Relaxed surfaces of LiB2Mg6 (P3m1)

Miller indices refer to the conventional cell with roughly a = 3.1 Å, c = 38.2 Å. A slab's termination, or an adsorbate's site, needn't be the most stable one. Unless it was free, the lattice is the bulk crystal's, which may come from another functional.

A (0001) slab (4 B, 2 Li and 12 Mg atoms), relaxed in PBEsol with the first 12 atoms held:
18
Lattice="3.0987 0 0 -1.5493 2.6835 0 0 0 49.4611" pbc="T T F"
Mg 0 1.789 12.391
Mg 0 0 14.989
Mg 0 1.789 17.597
Mg 0 0 20.205
Mg 0 1.789 22.815
Mg 0 0 25.425
Mg 0 1.789 28.034
Mg 0 0 30.632
Mg 0 1.789 33.235
Mg 0 0 35.878
B 1.549 0.895 37.487
B 0 1.789 37.478
Mg 0 1.789 7.131
Mg 0 0 9.785
Li 0 0 39.255
B 1.549 0.895 40.914
B 0 1.789 40.915
Li 0 0 42.171
